Relaxed structures from a DFT study of CH3NHCCH2 adsorbed on Co/Si-terminated CoSi(100)

They can include metastable forms and reference structures, such as a clean host or a free molecule. Learned potentials proposed many of the starting structures, and made any amorphous part.

A slab (C3Co48H6NSi48), relaxed in rev-vdW-DF2 with the first 48 atoms held:
106
Lattice="12.4992 0 0 -3.1248 9.3744 0 0 0 25" pbc="T T F"
Co 0 2.219 6
Co 6.25 2.219 6
Co 3.125 5.344 6
Co 9.374 5.344 6
Co 0 8.469 6
Co 6.25 8.469 6
Si 0.983 0 6.055
Si 7.232 0 6.055
Si 4.107 3.125 6.055
Si 10.357 3.125 6.055
Si 0.983 6.25 6.055
Si 7.232 6.25 6.055
Si 4.687 0.58 6.874
Si 10.937 0.58 6.874
Co 2.468 1.562 6.929
Co 8.718 1.562 6.929
Si 1.562 3.704 6.874
Si 7.812 3.704 6.874
Co -0.657 4.687 6.929
Co 5.593 4.687 6.929
Si -1.562 6.829 6.874
Si 4.687 6.829 6.874
Co 2.468 7.812 6.929
Co 8.718 7.812 6.929
Co 4.687 2.468 8.21
Co 10.937 2.468 8.21
Co 1.562 5.593 8.21
Co 7.812 5.593 8.21
Co -1.562 8.718 8.21
Co 4.687 8.718 8.21
Si 0.58 1.562 8.264
Si 6.829 1.562 8.264
Si 3.704 4.687 8.264
Si 9.954 4.687 8.264
Si 0.58 7.812 8.264
Si 6.829 7.812 8.264
Co 5.344 0 9.139
Co 11.594 0 9.139
Si 3.125 0.983 9.084
Si 9.374 0.983 9.084
Co 2.219 3.125 9.139
Co 8.469 3.125 9.139
Si 0 4.107 9.084
Si 6.25 4.107 9.084
Co -0.906 6.25 9.139
Co 5.344 6.25 9.139
Si 3.125 7.232 9.084
Si 9.374 7.232 9.084
Co 0.009 2.215 10.425
Co 6.261 2.225 10.425
Co 9.392 5.343 10.423
Co 3.142 5.351 10.42
Co 0.012 8.467 10.427
Co 6.26 8.463 10.422
Si 4.11 3.134 10.494
Si 10.357 3.121 10.496
Si 7.232 6.25 10.487
Si 0.985 6.252 10.494
Si -2.143 9.373 10.493
Si 4.106 9.363 10.496
Si 4.688 0.586 11.289
Si 10.938 0.565 11.303
Co 2.479 1.544 11.303
Co 8.731 1.528 11.309
Si 1.567 3.698 11.297
Si 7.823 3.69 11.303
Co -0.638 4.662 11.308
Co 5.608 4.68 11.334
Si -1.551 6.821 11.304
Si 4.7 6.805 11.336
Co 2.478 7.785 11.329
Co 8.734 7.782 11.308
Co 4.736 2.509 12.612
Co 10.98 2.482 12.615
Co 1.62 5.612 12.6
Co 7.875 5.606 12.591
Co -1.517 8.744 12.611
Co 4.708 8.698 12.605
Si 0.606 1.545 12.849
Si 3.739 4.693 12.843
Si 9.995 4.67 12.842
Si 6.843 7.771 12.837
Si 6.873 1.545 12.855
Si 0.61 7.801 12.85
Co 2.214 3.08 13.398
Co 8.478 3.067 13.402
Co -0.904 6.198 13.411
Co 8.452 9.313 13.403
Co 2.196 9.373 13.369
Si 9.455 0.919 13.469
Si 3.216 0.964 13.454
Si 0.102 4.074 13.465
Si 6.371 4.051 13.492
Co 5.4 6.119 13.545
Si 9.478 7.194 13.46
Si 3.151 7.245 13.599
C 4.887 6.549 15.3
C 3.421 6.786 15.467
H 2.879 5.839 15.628
H 7.444 5.995 15.742
H 7.558 7.747 16.054
H 3.139 7.52 16.244
N 5.647 6.877 16.335
C 7.099 6.804 16.397
H 5.18 7.256 17.164
H 7.408 6.608 17.432

A slab (C3Co48H6NSi48), relaxed in rev-vdW-DF2 with the first 48 atoms held:
106
Lattice="12.4992 0 0 -3.1248 9.3744 0 0 0 25" pbc="T T F"
Co 0 2.219 6
Co 6.25 2.219 6
Co 3.125 5.344 6
Co 9.374 5.344 6
Co 0 8.469 6
Co 6.25 8.469 6
Si 0.983 0 6.055
Si 7.232 0 6.055
Si 4.107 3.125 6.055
Si 10.357 3.125 6.055
Si 0.983 6.25 6.055
Si 7.232 6.25 6.055
Si 4.687 0.58 6.874
Si 10.937 0.58 6.874
Co 2.468 1.562 6.929
Co 8.718 1.562 6.929
Si 1.562 3.704 6.874
Si 7.812 3.704 6.874
Co -0.657 4.687 6.929
Co 5.593 4.687 6.929
Si -1.562 6.829 6.874
Si 4.687 6.829 6.874
Co 2.468 7.812 6.929
Co 8.718 7.812 6.929
Co 4.687 2.468 8.21
Co 10.937 2.468 8.21
Co 1.562 5.593 8.21
Co 7.812 5.593 8.21
Co -1.562 8.718 8.21
Co 4.687 8.718 8.21
Si 0.58 1.562 8.264
Si 6.829 1.562 8.264
Si 3.704 4.687 8.264
Si 9.954 4.687 8.264
Si 0.58 7.812 8.264
Si 6.829 7.812 8.264
Co 5.344 0 9.139
Co 11.594 0 9.139
Si 3.125 0.983 9.084
Si 9.374 0.983 9.084
Co 2.219 3.125 9.139
Co 8.469 3.125 9.139
Si 0 4.107 9.084
Si 6.25 4.107 9.084
Co -0.906 6.25 9.139
Co 5.344 6.25 9.139
Si 3.125 7.232 9.084
Si 9.374 7.232 9.084
Co 0.018 2.217 10.424
Co 6.262 2.222 10.415
Co 3.138 5.343 10.427
Co 9.385 5.338 10.425
Co 0.009 8.464 10.424
Co 6.262 8.475 10.424
Si 7.236 0.002 10.49
Si 4.109 3.128 10.495
Si 10.359 3.125 10.486
Si 0.982 6.247 10.494
Si 7.23 6.241 10.488
Si -2.141 9.372 10.496
Si 4.688 0.574 11.296
Si 10.949 0.566 11.306
Co 2.49 1.538 11.311
Co 8.741 1.55 11.332
Si 1.571 3.695 11.307
Si 7.818 3.677 11.345
Co -0.639 4.658 11.307
Co 5.6 4.662 11.325
Si -1.558 6.815 11.302
Si 4.691 6.827 11.299
Co 2.48 7.79 11.305
Co 8.73 7.78 11.305
Co 4.744 2.499 12.608
Co 10.996 2.483 12.597
Co 1.609 5.615 12.613
Co 7.829 5.587 12.59
Co -1.518 8.731 12.614
Co 4.736 8.746 12.607
Si 0.618 1.544 12.841
Si 6.858 1.552 12.773
Si 9.967 4.639 12.824
Si 3.735 4.676 12.861
Si 0.608 7.792 12.853
Si 6.869 7.795 12.854
Co 2.215 3.072 13.414
Co -0.925 6.188 13.401
Co 5.326 6.237 13.397
Co 2.212 9.334 13.396
Co 8.478 9.314 13.402
Si 3.227 0.95 13.467
Si 9.496 0.931 13.503
Co 8.516 2.992 13.525
Si 0.093 4.07 13.472
Si 3.213 7.211 13.464
Si 9.455 7.165 13.462
Si 6.286 4.127 13.601
C 6.97 3.351 15.206
H 5.448 2.035 15.392
H 8.614 4.729 15.386
C 8.323 3.68 15.481
N 6.303 2.36 15.853
H 7.751 0.833 16.142
H 8.858 3.137 16.266
C 6.966 1.382 16.698
H 6.22 0.662 17.055
H 7.429 1.87 17.568

A slab (C3Co48H6NSi48), relaxed in rev-vdW-DF2 with the first 48 atoms held:
106
Lattice="12.4992 0 0 -3.1248 9.3744 0 0 0 25" pbc="T T F"
Co 0 2.219 6
Co 6.25 2.219 6
Co 3.125 5.344 6
Co 9.374 5.344 6
Co 0 8.469 6
Co 6.25 8.469 6
Si 0.983 0 6.055
Si 7.232 0 6.055
Si 4.107 3.125 6.055
Si 10.357 3.125 6.055
Si 0.983 6.25 6.055
Si 7.232 6.25 6.055
Si 4.687 0.58 6.874
Si 10.937 0.58 6.874
Co 2.468 1.562 6.929
Co 8.718 1.562 6.929
Si 1.562 3.704 6.874
Si 7.812 3.704 6.874
Co -0.657 4.687 6.929
Co 5.593 4.687 6.929
Si -1.562 6.829 6.874
Si 4.687 6.829 6.874
Co 2.468 7.812 6.929
Co 8.718 7.812 6.929
Co 4.687 2.468 8.21
Co 10.937 2.468 8.21
Co 1.562 5.593 8.21
Co 7.812 5.593 8.21
Co -1.562 8.718 8.21
Co 4.687 8.718 8.21
Si 0.58 1.562 8.264
Si 6.829 1.562 8.264
Si 3.704 4.687 8.264
Si 9.954 4.687 8.264
Si 0.58 7.812 8.264
Si 6.829 7.812 8.264
Co 5.344 0 9.139
Co 11.594 0 9.139
Si 3.125 0.983 9.084
Si 9.374 0.983 9.084
Co 2.219 3.125 9.139
Co 8.469 3.125 9.139
Si 0 4.107 9.084
Si 6.25 4.107 9.084
Co -0.906 6.25 9.139
Co 5.344 6.25 9.139
Si 3.125 7.232 9.084
Si 9.374 7.232 9.084
Co 0.014 2.216 10.419
Co 6.259 2.218 10.42
Co 3.135 5.34 10.427
Co 9.387 5.341 10.423
Co 0.013 8.465 10.425
Co 6.266 8.484 10.431
Si 7.238 0.004 10.494
Si 4.106 3.126 10.494
Si 10.352 3.117 10.496
Si 0.982 6.246 10.496
Si 7.233 6.25 10.483
Si -2.139 9.372 10.492
Si 4.69 0.572 11.296
Si 10.96 0.561 11.303
Co 2.486 1.533 11.312
Si 1.567 3.691 11.305
Si 7.825 3.702 11.315
Co -0.643 4.652 11.311
Co 5.605 4.668 11.31
Si -1.552 6.814 11.301
Si 4.693 6.818 11.303
Co 2.486 7.787 11.308
Co 8.736 7.781 11.307
Co 8.737 1.542 11.379
Co 4.737 2.498 12.613
Co 10.968 2.456 12.596
Co 1.606 5.607 12.614
Co 7.849 5.636 12.595
Co -1.505 8.732 12.607
Co 4.739 8.719 12.603
Si 0.606 1.548 12.847
Si 6.845 1.552 12.763
Si 3.734 4.673 12.849
Si 9.962 4.657 12.836
Si 0.616 7.789 12.851
Si 6.858 7.808 12.855
Co 2.214 3.068 13.408
Co -0.914 6.185 13.402
Co 5.337 6.2 13.421
Co 2.218 9.33 13.395
Co 8.505 9.304 13.397
Si 3.233 0.944 13.473
Co 8.44 3.087 13.501
Si 0.084 4.054 13.469
Si 6.35 4.093 13.471
Si 3.215 7.201 13.47
Si 9.481 7.176 13.465
Si 9.513 0.888 13.6
C 8.707 1.581 15.187
H 7.328 0.102 15.327
H 10.128 3.185 15.419
C 9.073 2.913 15.5
N 7.674 0.939 15.804
H 6.203 2.431 16.162
H 8.521 3.462 16.268
C 6.731 1.607 16.681
H 5.987 0.876 17.019
H 7.245 2.021 17.561

A slab (C3Co48H6NSi48), relaxed in rev-vdW-DF2 with the first 48 atoms held:
106
Lattice="12.4992 0 0 -3.1248 9.3744 0 0 0 25" pbc="T T F"
Co 0 2.219 6
Co 6.25 2.219 6
Co 3.125 5.344 6
Co 9.374 5.344 6
Co 0 8.469 6
Co 6.25 8.469 6
Si 0.983 0 6.055
Si 7.232 0 6.055
Si 4.107 3.125 6.055
Si 10.357 3.125 6.055
Si 0.983 6.25 6.055
Si 7.232 6.25 6.055
Si 4.687 0.58 6.874
Si 10.937 0.58 6.874
Co 2.468 1.562 6.929
Co 8.718 1.562 6.929
Si 1.562 3.704 6.874
Si 7.812 3.704 6.874
Co -0.657 4.687 6.929
Co 5.593 4.687 6.929
Si -1.562 6.829 6.874
Si 4.687 6.829 6.874
Co 2.468 7.812 6.929
Co 8.718 7.812 6.929
Co 4.687 2.468 8.21
Co 10.937 2.468 8.21
Co 1.562 5.593 8.21
Co 7.812 5.593 8.21
Co -1.562 8.718 8.21
Co 4.687 8.718 8.21
Si 0.58 1.562 8.264
Si 6.829 1.562 8.264
Si 3.704 4.687 8.264
Si 9.954 4.687 8.264
Si 0.58 7.812 8.264
Si 6.829 7.812 8.264
Co 5.344 0 9.139
Co 11.594 0 9.139
Si 3.125 0.983 9.084
Si 9.374 0.983 9.084
Co 2.219 3.125 9.139
Co 8.469 3.125 9.139
Si 0 4.107 9.084
Si 6.25 4.107 9.084
Co -0.906 6.25 9.139
Co 5.344 6.25 9.139
Si 3.125 7.232 9.084
Si 9.374 7.232 9.084
Co 0.017 2.217 10.424
Co 6.262 2.223 10.419
Co 3.136 5.341 10.428
Co 9.386 5.341 10.421
Co 0.01 8.466 10.426
Co 6.26 8.474 10.425
Si 7.234 0.006 10.495
Si 4.109 3.125 10.498
Si 10.357 3.123 10.487
Si 0.982 6.248 10.494
Si 7.23 6.242 10.493
Si -2.142 9.372 10.496
Si 4.693 0.574 11.3
Si 10.945 0.565 11.306
Co 2.488 1.538 11.311
Co 8.734 1.551 11.327
Si 1.57 3.696 11.309
Si 7.819 3.682 11.322
Co -0.638 4.659 11.307
Co 5.602 4.657 11.329
Si -1.558 6.817 11.305
Si 4.689 6.831 11.292
Co 2.48 7.791 11.306
Co 8.732 7.781 11.308
Co 4.748 2.49 12.611
Co 10.999 2.482 12.595
Co 1.605 5.617 12.615
Co 7.832 5.579 12.594
Co -1.52 8.733 12.615
Co 4.737 8.754 12.612
Si 0.618 1.546 12.842
Si 6.867 1.565 12.842
Si 9.975 4.654 12.805
Si 0.603 7.792 12.847
Si 3.732 4.674 12.852
Si 6.872 7.794 12.856
Co 2.217 3.073 13.416
Co -0.928 6.19 13.414
Co 5.327 6.235 13.372
Co 2.214 9.328 13.399
Co 8.474 9.318 13.406
Si 3.226 0.95 13.468
Si 9.491 0.937 13.498
Co 8.526 3.011 13.501
Si 0.092 4.072 13.48
Si 3.219 7.208 13.455
Si 9.452 7.17 13.472
Si 6.297 4.105 13.608
C 8.07 3.591 15.233
C 6.618 3.687 15.508
H 6.146 2.701 15.633
H 9.904 4.243 15.703
N 8.936 4.202 16.032
H 6.275 4.388 16.284
H 8.18 5.955 16.963
C 8.632 4.985 17.229
H 9.567 5.169 17.77
H 7.943 4.436 17.883

A slab (C3Co48H6NSi48), relaxed in rev-vdW-DF2 with the first 48 atoms held:
106
Lattice="12.4992 0 0 -3.1248 9.3744 0 0 0 25" pbc="T T F"
Co 0 2.219 6
Co 6.25 2.219 6
Co 3.125 5.344 6
Co 9.374 5.344 6
Co 0 8.469 6
Co 6.25 8.469 6
Si 0.983 0 6.055
Si 7.232 0 6.055
Si 4.107 3.125 6.055
Si 10.357 3.125 6.055
Si 0.983 6.25 6.055
Si 7.232 6.25 6.055
Si 4.687 0.58 6.874
Si 10.937 0.58 6.874
Co 2.468 1.562 6.929
Co 8.718 1.562 6.929
Si 1.562 3.704 6.874
Si 7.812 3.704 6.874
Co -0.657 4.687 6.929
Co 5.593 4.687 6.929
Si -1.562 6.829 6.874
Si 4.687 6.829 6.874
Co 2.468 7.812 6.929
Co 8.718 7.812 6.929
Co 4.687 2.468 8.21
Co 10.937 2.468 8.21
Co 1.562 5.593 8.21
Co 7.812 5.593 8.21
Co -1.562 8.718 8.21
Co 4.687 8.718 8.21
Si 0.58 1.562 8.264
Si 6.829 1.562 8.264
Si 3.704 4.687 8.264
Si 9.954 4.687 8.264
Si 0.58 7.812 8.264
Si 6.829 7.812 8.264
Co 5.344 0 9.139
Co 11.594 0 9.139
Si 3.125 0.983 9.084
Si 9.374 0.983 9.084
Co 2.219 3.125 9.139
Co 8.469 3.125 9.139
Si 0 4.107 9.084
Si 6.25 4.107 9.084
Co -0.906 6.25 9.139
Co 5.344 6.25 9.139
Si 3.125 7.232 9.084
Si 9.374 7.232 9.084
Co 0.01 2.216 10.427
Co 6.266 2.216 10.42
Co 9.39 5.343 10.425
Co 3.141 5.36 10.428
Co 0.012 8.466 10.423
Co 6.257 8.465 10.425
Si 4.109 3.125 10.477
Si 10.357 3.122 10.496
Si 0.987 6.259 10.496
Si 7.235 6.25 10.492
Si -2.142 9.373 10.495
Si 4.1 9.364 10.51
Si 4.696 0.577 11.299
Si 10.939 0.567 11.304
Co 2.476 1.545 11.304
Co 8.731 1.527 11.316
Si 1.567 3.694 11.301
Si 7.826 3.689 11.297
Co -0.642 4.662 11.31
Co 5.612 4.653 11.298
Si -1.553 6.824 11.303
Si 4.703 6.816 11.303
Co 8.738 7.786 11.312
Co 2.482 7.796 11.38
Co 4.723 2.5 12.582
Co 10.981 2.483 12.614
Co 1.61 5.592 12.592
Co 7.874 5.608 12.601
Co 4.708 8.705 12.632
Co -1.504 8.751 12.621
Si 0.61 1.55 12.849
Si 6.842 1.524 12.839
Si 3.735 4.683 12.839
Si 0.615 7.801 12.829
Si 6.857 7.799 12.848
Si 9.993 4.665 12.851
Co 2.216 3.076 13.421
Co 8.462 3.063 13.399
Si 6.359 4.05 13.444
Co -0.905 6.205 13.403
Co 5.392 6.172 13.377
Co 8.463 9.32 13.406
Si 9.459 0.931 13.475
Si 3.215 0.969 13.462
Si 0.094 4.075 13.473
Si 9.483 7.198 13.471
Co 2.187 9.342 13.534
Si 3.267 7.113 13.624
C 2.512 8.81 15.321
H 1.682 6.834 15.527
C 2.658 7.34 15.463
H 5.261 2.021 15.737
H 7.016 2.004 16.049
H 3.323 6.989 16.276
N 5.999 0.171 16.36
C 6.041 1.625 16.4
H 3.198 9.059 17.202
H 5.868 1.966 17.43
